Relaxed structures from a DFT study of a Ga vacancy near the interface of Al2O3 on GaN(0001)

They can include metastable forms and reference structures, such as a clean host or a free molecule. Learned potentials proposed many of the starting structures, and made any amorphous part.

A periodic cell (Al104Ga149H8N150O158, charge -1, net moment 2 μB), relaxed in HSE06:
569
Lattice="11.037 11.47 0 -11.92 11.47 0 -0.3313 -0.3754 23.6772" pbc="T T T"
N -3.617 5.499 0.044
N 0.792 10.09 0.036
N -4.06 16.969 0.034
N 0.35 21.559 0.039
N 2.521 4.005 0.071
N -0.523 4.786 0.127
N 6.959 8.557 0.146
N -3.177 13.926 0.11
N 8.299 13.927 0.118
N 2.084 15.477 0.082
N -0.964 16.256 0.122
N 0.334 1.688 0.198
N 4.744 6.267 0.154
N 1.679 7.063 0.245
N -4.516 8.557 0.154
N -7.574 9.367 0.189
N 3.903 9.37 0.175
N -5.381 11.644 0.236
N 6.097 11.646 0.235
N -0.106 13.16 0.199
N 4.306 17.739 0.173
N -1.434 7.834 0.29
N -2.323 10.89 0.282
N 9.153 10.89 0.279
N 1.242 18.535 0.259
N -1.874 19.306 0.284
Ga -8.935 10.631 0.745
Ga 2.545 10.628 0.744
Ga -6.762 12.956 0.675
Ga 4.717 12.955 0.679
Ga -9.763 13.669 0.707
Ga 1.716 13.666 0.708
Ga -4.57 15.206 0.664
Ga 6.914 15.21 0.678
Ga -7.612 15.94 0.745
Ga -1.003 3.011 0.778
Ga 1.228 5.245 0.807
Ga -1.899 6.005 0.806
Ga -4.922 6.753 0.775
Ga 3.477 7.575 0.812
Ga 0.344 8.357 0.837
Ga -5.811 9.831 0.831
Ga 5.662 9.83 0.823
Ga -0.512 11.339 0.802
Ga -1.447 14.482 0.776
Ga 3.869 15.942 0.755
Ga 0.782 16.715 0.806
Ga -2.343 17.477 0.793
Ga -5.375 18.22 0.762
Ga 3.039 19.047 0.823
Ga -0.102 19.829 0.837
Ga -0.957 22.809 0.802
Ga -2.793 9.085 0.886
Ga 8.682 9.084 0.88
Ga -3.62 12.203 0.854
Ga 7.858 12.2 0.857
N 2.109 2.203 2.673
N -0.978 2.975 2.726
N 4.305 4.481 2.686
N 1.23 5.267 2.744
N -4.948 6.79 2.733
N 6.519 6.782 2.719
N 3.429 7.577 2.73
N -8.941 10.624 2.708
N 2.537 10.63 2.706
N -0.527 11.38 2.742
N 10.949 11.374 2.742
N -6.737 12.912 2.661
N 4.742 12.914 2.667
N 1.669 13.677 2.676
N -1.422 14.449 2.726
N -4.531 15.195 2.655
N 6.954 15.201 2.677
N 3.865 15.963 2.716
N 0.785 16.736 2.746
N -2.307 17.491 2.739
N -1.866 6.018 2.754
N 0.351 8.335 2.767
N -2.757 9.094 2.807
N 8.718 9.088 2.8
N -5.832 9.857 2.765
N 5.644 9.854 2.754
N -3.633 12.165 2.778
N 7.845 12.161 2.783
N 2.995 19.036 2.759
N -0.09 19.803 2.771
Ga -8.491 12.411 3.344
Ga 2.988 12.407 3.347
Ga -6.289 14.693 3.33
Ga 5.198 14.687 3.336
Ga -4.097 16.976 3.316
Ga 0.354 1.7 3.363
Ga 2.558 3.983 3.372
Ga -0.53 4.754 3.392
Ga -3.636 5.501 3.363
Ga 4.742 6.27 3.401
Ga 1.683 7.05 3.405
Ga -1.418 7.807 3.393
Ga 6.941 8.542 3.382
Ga -4.522 8.572 3.407
Ga -7.611 9.361 3.375
Ga 3.864 9.353 3.373
Ga 0.794 10.114 3.404
Ga -2.301 10.888 3.401
Ga 9.175 10.878 3.405
Ga 6.063 11.649 3.373
Ga -5.415 11.661 3.37
Ga -0.092 13.173 3.363
Ga -3.202 13.961 3.374
Ga 8.285 13.954 3.375
Ga 2.106 15.449 3.365
Ga -0.984 16.227 3.391
Ga 4.322 17.746 3.361
Ga 1.23 18.517 3.397
Ga -1.867 19.275 3.39
Ga 0.352 21.586 3.405
N -3.89 16.817 5.227
N 0.343 1.689 5.319
N 2.525 3.961 5.322
N -0.538 4.75 5.342
N -3.63 5.518 5.314
N 4.636 6.257 5.253
N 1.637 7.058 5.344
N -1.426 7.812 5.341
N -4.516 8.589 5.349
N 7.026 8.816 5.285
N -7.613 9.357 5.325
N 3.853 9.363 5.32
N 0.776 10.113 5.346
N -2.296 10.882 5.347
N -5.406 11.652 5.318
N 6.069 11.663 5.321
N -8.5 12.401 5.302
N 2.978 12.41 5.306
N -0.097 13.169 5.32
N -3.182 13.934 5.329
N 8.298 13.939 5.33
N -6.286 14.687 5.287
N 5.201 14.699 5.295
N 2.102 15.454 5.322
N -0.966 16.222 5.344
N 4.319 17.762 5.314
N 1.227 18.513 5.345
N -1.846 19.283 5.342
N 0.345 21.577 5.348
N 9.192 10.886 5.351
Ga 4.326 4.547 5.915
Ga 3.466 7.536 5.937
Ga -6.742 12.924 5.949
Ga 3.876 15.972 5.929
Ga -0.083 -0.079 5.999
Ga 2.102 2.203 5.976
Ga -0.967 2.965 5.978
Ga 1.238 5.266 5.977
Ga -1.864 6.025 5.965
Ga -4.946 6.796 5.952
Ga -8.043 7.569 5.955
Ga 0.34 8.323 5.989
Ga -2.736 9.093 5.976
Ga -5.846 9.873 5.96
Ga 5.588 9.884 5.99
Ga -8.932 10.632 5.977
Ga 2.538 10.625 5.976
Ga -0.532 11.39 5.994
Ga -3.635 12.148 5.965
Ga 7.844 12.149 5.966
Ga 4.739 12.924 5.953
Ga 1.66 13.672 5.978
Ga -1.417 14.438 5.982
Ga -4.55 15.18 5.979
Ga 6.966 15.209 5.953
Ga 0.792 16.73 5.994
Ga -2.276 17.519 6.003
Ga -0.085 19.795 5.994
Ga -3.133 20.563 6.015
N 2.098 2.203 7.939
N -0.958 2.955 7.94
N -4.064 3.744 7.902
N 4.316 4.513 7.867
N -1.87 6.024 7.916
N -4.937 6.817 7.896
N -8.049 7.576 7.904
N 3.427 7.58 7.896
N 0.345 8.317 7.944
N -2.714 9.094 7.925
N -5.846 9.884 7.907
N 5.629 9.894 7.918
N -8.943 10.632 7.926
N 2.532 10.633 7.926
N -3.626 12.142 7.916
N 7.853 12.145 7.919
N -6.744 12.924 7.897
N 4.733 12.928 7.899
N 1.656 13.674 7.939
N -1.4 14.425 7.943
N -4.505 15.209 7.909
N 3.873 15.986 7.873
N -2.291 17.496 7.93
N -0.087 19.786 7.946
N -3.134 20.575 7.942
N 1.218 5.263 7.955
N 6.58 6.837 7.989
N -11.989 11.382 7.954
N -0.516 11.379 7.95
N 0.783 16.731 7.964
Ga 4.831 6.323 8.42
Ga -2.738 2.458 8.537
Ga 2.584 3.991 8.532
Ga -6.708 6.303 8.491
Ga -4.5 8.62 8.514
Ga 6.979 8.589 8.495
Ga -7.613 9.369 8.54
Ga 3.864 9.355 8.538
Ga -3.185 13.931 8.542
Ga -6.291 14.72 8.504
Ga 5.195 14.708 8.505
Ga 2.133 15.45 8.546
Ga -4.096 17.033 8.533
Ga 0.355 1.677 8.63
Ga -0.566 4.753 8.572
Ga -3.632 5.531 8.556
Ga 1.692 7.059 8.562
Ga -1.409 7.791 8.582
Ga -10.685 10.088 8.616
Ga 0.793 10.085 8.612
Ga -2.284 10.883 8.576
Ga 9.198 10.888 8.586
Ga -5.409 11.679 8.553
Ga 6.071 11.674 8.559
Ga -8.495 12.409 8.582
Ga 2.982 12.401 8.584
Ga -0.093 13.142 8.629
Ga -1.011 16.219 8.586
Ga 1.239 18.528 8.579
Ga -1.851 19.262 8.599
N -6.694 6.325 10.415
N 4.775 6.322 10.395
N -4.488 8.673 10.447
N -6.287 14.727 10.433
N 5.191 14.734 10.431
N -2.736 2.466 10.474
N 2.601 3.98 10.5
N -3.663 5.539 10.519
N -1.408 7.758 10.538
N 7.003 8.702 10.453
N -7.623 9.381 10.481
N 3.855 9.382 10.482
N -2.257 10.889 10.524
N 9.226 10.9 10.533
N -5.429 11.722 10.501
N 6.047 11.733 10.508
N -8.519 12.401 10.54
N 2.958 12.402 10.542
N -3.176 13.927 10.479
N 2.163 15.451 10.509
N -4.087 16.995 10.529
N 0.349 1.643 10.629
N -0.601 4.75 10.55
N 1.697 7.034 10.555
N -10.671 10.024 10.581
N 0.806 10.023 10.579
N -0.094 13.11 10.628
N -1.035 16.216 10.559
N 1.261 18.503 10.564
N -1.844 19.23 10.55
Ga -4.085 3.725 11.048
Ga 1.229 5.222 10.995
Ga 6.518 6.883 11.008
Ga -4.526 15.199 11.049
Ga 0.786 16.69 11.008
Ga -1.001 2.936 11.137
Ga 4.381 4.574 11.054
Ga -4.963 6.878 11.068
Ga -7.985 7.593 11.083
Ga 3.501 7.581 11.067
Ga -2.701 9.114 11.087
Ga 8.774 9.122 11.091
Ga -5.845 9.93 11.059
Ga 5.639 9.928 11.054
Ga -1.446 14.403 11.142
Ga 3.938 16.033 11.073
Ga 2.128 2.225 11.199
Ga 0.345 8.238 11.245
Ga -8.936 10.622 11.207
Ga 2.545 10.614 11.207
Ga -3.636 12.148 11.167
Ga 7.842 12.153 11.166
Ga -6.769 12.999 11.163
Ga 4.706 13 11.166
Ga 1.683 13.688 11.205
Ga -1.941 6.025 11.266
Ga -11.983 11.278 11.298
Ga -0.506 11.274 11.291
Ga -2.387 17.492 11.269
Ga -0.099 19.712 11.255
H -3.592 12.1 12.707
H 7.886 12.132 12.707
O 1.089 5.033 12.83
O -4.889 7.399 12.832
O 6.581 7.386 12.804
O 0.657 16.506 12.842
O -7.591 7.516 12.886
O 3.878 7.509 12.88
O -2.397 8.969 12.919
O -6.145 10.004 12.876
O 5.336 9.994 12.874
O -7.112 13.385 12.946
O 4.35 13.425 12.937
O -4.608 14.834 12.875
O 6.872 14.85 12.873
O -7.172 16.231 12.921
O 4.32 16.256 12.924
O -2.838 20.434 12.925
O 1.841 2.464 13.045
O 1.394 13.936 13.047
O -1.085 3.008 13.078
O -2.445 6.143 13.131
O -0.24 10.715 13.092
O -8.92 10.843 13.097
O 2.563 10.846 13.101
O -1.527 14.481 13.083
O -2.881 17.614 13.142
O -0.683 22.177 13.095
O 0.227 7.859 13.164
O -0.208 19.328 13.168
Al -3.789 19.142 13.633
Al -3.331 7.682 13.659
Al -6.322 14.769 13.739
Al 5.157 14.785 13.742
Al 0.511 3.591 13.782
Al -6.179 8.393 13.802
Al 5.301 8.372 13.783
Al 0.065 15.065 13.789
Al -2.756 2.905 13.879
Al 4.03 6.073 13.902
Al 0.836 6.38 13.932
Al -7.31 10.905 13.936
Al 4.174 10.875 13.933
Al -3.2 14.38 13.885
Al 3.588 17.554 13.916
Al 0.394 17.852 13.942
Al -0.901 9.212 14.059
Al -1.35 20.669 14.069
Al -10.349 11.137 14.307
Al 1.132 11.148 14.307
Al -9.086 13.87 14.533
Al 2.394 13.879 14.531
O -0.294 5.241 14.825
O 2.429 6.198 14.753
O 6.974 8.612 14.839
O -3.267 12.808 14.754
O 8.208 12.807 14.752
O -0.732 16.711 14.831
O 1.988 17.678 14.762
Al -2.143 5.743 14.908
O -4.507 8.628 14.85
Al -2.584 17.22 14.915
O 5.088 6.857 15.047
O -7.224 9.428 14.971
O 4.262 9.411 14.97
O -6.389 11.94 15.021
O 5.076 11.943 15.003
O -7.8 15.042 15.009
O 3.674 15.063 15.006
O -6.392 6.873 15.057
O -1.84 7.627 15.103
O -2.26 19.101 15.114
O 0.415 0.787 15.17
O -2.512 4.026 15.175
O 0.711 9.637 15.236
O -2.031 10.252 15.211
O 9.446 10.252 15.213
O -8.881 12.221 15.229
O 2.584 12.233 15.237
O -0.029 12.262 15.169
O -5.267 14.45 15.227
O 6.205 14.45 15.224
O -2.948 15.499 15.181
O 0.27 21.102 15.242
O 1.346 3.148 15.357
Al -1.778 11.978 15.365
Al 9.702 11.976 15.361
O 0.906 14.623 15.361
Al -4.899 12.649 15.589
Al 6.571 12.643 15.578
O -3.955 5.946 15.665
O -4.391 17.415 15.67
Al -3.509 9.643 15.934
Al 7.966 9.634 15.923
Al -4.975 7.33 16.119
Al 6.5 7.323 16.112
Al -4.017 4.224 16.287
Al -4.457 15.694 16.291
Al 2.422 6.486 16.501
O 7.248 11.086 16.535
Al -7.423 12.312 16.503
Al 4.048 12.311 16.494
Al 1.98 17.96 16.511
Al 0.621 1.971 16.632
Al -0.163 5.062 16.625
O -4.217 11.095 16.55
Al 0.182 13.443 16.632
Al -0.605 16.533 16.631
Al -7.409 9.159 16.658
Al 4.069 9.153 16.657
Al -7.572 15.422 16.733
Al 3.905 15.428 16.732
O -1.153 1.442 16.834
O -8.894 8.217 16.845
O 2.582 8.214 16.838
O -1.591 12.91 16.84
O 0.751 6.485 16.899
Al 0.975 9.099 16.887
O 0.31 17.955 16.91
Al 0.534 20.572 16.894
O -1.75 5.825 16.958
Al -1.863 7.608 17.018
O -2.19 17.299 16.967
Al -2.302 19.084 17.018
O -3.508 8.281 17.079
O 7.97 8.281 17.076
O -5.77 12.904 17.206
O 5.704 12.898 17.194
O 5.325 8.05 17.345
O -6.152 8.057 17.35
O -8.103 13.832 17.302
O 3.378 13.837 17.297
O 3.234 5.213 17.411
O -0.711 8.895 17.436
O -5.997 15.983 17.378
O 5.481 15.985 17.376
O 2.795 16.687 17.416
O -1.15 20.369 17.445
O -0.019 3.553 17.506
O 3.971 10.75 17.453
O -7.503 10.751 17.461
O -0.46 15.023 17.51
O -2.973 3.82 17.769
O -3.41 15.29 17.773
Al -1.917 2.458 18.019
Al -2.352 13.931 18.024
Al -4.768 11.832 18.07
Al 6.706 11.824 18.057
O -10.429 12.86 18.119
O 1.055 12.866 18.12
O -9.928 9.855 18.479
O 1.548 9.855 18.472
Al -2.417 5.356 18.694
O 8.052 12.648 18.74
Al -2.857 16.829 18.697
O -3.422 12.654 18.751
O -1.786 7.217 18.998
Al -8.61 13.797 18.992
Al 2.866 13.798 18.985
O -2.223 18.692 19.006
Al -6.411 7.684 19.065
Al 5.066 7.682 19.061
Al -1.208 9.305 19.116
Al -1.651 20.773 19.124
O -5.572 10.796 19.248
O 5.903 10.794 19.24
Al -10.394 11.45 19.208
Al 1.086 11.451 19.205
Al -6.028 16.111 19.205
Al 5.451 16.112 19.202
O 2.131 3.678 19.348
O -0.635 11.021 19.313
O -1.078 22.49 19.32
Al 0.305 3.467 19.381
O -0.772 4.96 19.443
Al 2.925 5.322 19.37
O -6.829 6.016 19.421
O 4.645 6.015 19.419
O -7.737 8.815 19.426
O 3.739 8.815 19.417
O -2.798 10.119 19.363
O 8.678 10.121 19.362
Al -7.393 10.654 19.356
Al 4.084 10.654 19.35
Al -0.132 14.939 19.383
O 1.693 15.151 19.351
O -1.211 16.431 19.45
Al 2.488 16.793 19.377
O -0.927 2.199 19.5
O 1.67 6.645 19.459
O -1.36 13.669 19.505
O 1.234 18.116 19.466
Al 1.935 8.448 19.648
O -8.532 12.072 19.598
O 2.947 12.075 19.595
O -3.942 5.202 19.708
Al -2.062 11.973 19.68
Al 9.411 11.973 19.678
O -7.112 14.748 19.681
O 4.367 14.751 19.681
O -4.382 16.675 19.706
Al 1.497 19.92 19.655
Al -0.202 6.665 19.812
Al -0.639 18.136 19.814
O -4.99 8.103 19.944
O 6.489 8.103 19.938
Al -4.369 9.691 19.872
Al 7.107 9.692 19.867
O 0.107 8.499 20.078
O -0.33 19.971 20.085
O -10.342 11.189 21.138
O 1.137 11.191 21.135
O 0.532 3.628 21.306
O 3.045 5.133 21.294
O -7.507 10.624 21.322
O 3.971 10.625 21.315
O -5.183 13.574 21.344
O 0.097 15.099 21.31
O 2.608 16.604 21.305
O -2.604 12.099 21.411
O 8.868 12.102 21.41
O 6.29 13.574 21.354
O -9.443 8.655 21.473
O 2.033 8.657 21.464
O -8.524 13.754 21.539
O 2.96 13.756 21.547
O -6.114 16.25 21.525
O 5.364 16.251 21.538
O -2.516 3.859 21.59
O -0.705 6.315 21.552
O -4.238 9.758 21.639
O 7.237 9.76 21.635
Al -6.679 14.417 21.565
Al 4.797 14.421 21.567
O -2.955 15.33 21.585
O -1.142 17.788 21.555
Al -3.876 5.131 21.658
O -3.462 6.922 21.728
O -6.653 7.645 21.749
O 4.824 7.646 21.736
O -1.452 9.262 21.742
Al -8.761 11.926 21.679
Al 2.719 11.926 21.678
Al -4.317 16.602 21.653
O -3.903 18.394 21.723
O -1.896 20.735 21.738
Al 0.474 9.596 21.768
Al 0.032 21.065 21.769
Al 2.231 3.644 21.863
Al -0.872 4.519 21.923
Al -4.85 8.071 21.895
Al 6.626 8.071 21.889
Al -3.573 13.607 21.903
Al 7.902 13.608 21.91
Al 1.794 15.115 21.869
Al -1.311 15.991 21.918
Al 4.474 5.898 21.975
Al -7.819 9.008 22.012
Al 3.659 9.008 22.003
Al 4.036 17.369 21.99
Al -1.853 7.525 22.143
Al -2.714 10.477 22.142
Al 8.76 10.479 22.139
Al -2.295 18.998 22.137
H -0.02 1.293 22.856
H 1.337 6.71 22.905
H -5.676 11.237 22.894
H 5.803 11.243 22.894
H -0.46 12.766 22.858
H 0.906 18.187 22.918
N -6.664 14.334 23.637
N -8.83 11.984 23.651
N 2.65 11.985 23.652
N 4.816 14.339 23.656
